Relaxed structures from a DFT study of MoO2Cl2 adsorbed on a free monolayer of WS2

They can include metastable forms and reference structures, such as a clean host or a free molecule. Learned potentials proposed many of the starting structures, and made any amorphous part.

A slab (Cl2MoO2S32W16), relaxed in r2SCAN+rVV10 with the first atom held:
53
Lattice="12.6823 0 0 -6.3411 10.9832 0 0 0 24" pbc="T T F"
S 1.585 0.915 5
S 4.756 0.913 4.999
S 7.928 0.915 5
S 11.098 0.914 5.004
S 0 3.66 5.004
S 3.17 3.662 5
S 6.343 3.662 5
S 9.513 3.66 5.004
S -1.585 6.405 5.005
S 1.585 6.405 5.003
S 4.756 6.406 5
S 7.928 6.405 5.003
S -3.17 9.15 5.002
S 0 9.15 5.002
S 3.172 9.151 5.002
S 6.341 9.151 5.002
W 0.001 1.829 6.565
W 3.172 1.83 6.561
W 6.341 1.83 6.561
W 9.511 1.829 6.565
W -1.585 4.575 6.567
W 1.586 4.575 6.565
W 4.756 4.576 6.562
W 7.927 4.575 6.565
W -3.17 7.321 6.566
W 0.001 7.321 6.566
W 3.172 7.32 6.564
W 6.341 7.32 6.564
W -4.754 10.068 6.562
W -1.585 10.067 6.564
W 1.585 10.068 6.563
W 4.756 10.066 6.565
S 1.589 0.915 8.124
S 4.756 0.915 8.124
S 7.923 0.915 8.124
S 11.098 0.914 8.128
S 0.001 3.659 8.129
S 3.173 3.66 8.125
S 6.34 3.66 8.125
S 9.511 3.659 8.129
S -1.585 6.406 8.129
S 1.587 6.406 8.128
S 4.756 6.404 8.127
S 7.926 6.406 8.128
S 3.168 9.15 8.123
S 6.345 9.15 8.124
S -3.171 9.153 8.127
S 0.001 9.153 8.127
O 4.754 8.342 10.968
Cl -6.069 10.94 11.423
Cl 2.885 10.933 11.423
Mo 4.751 9.759 11.867
O 4.752 9.306 13.48
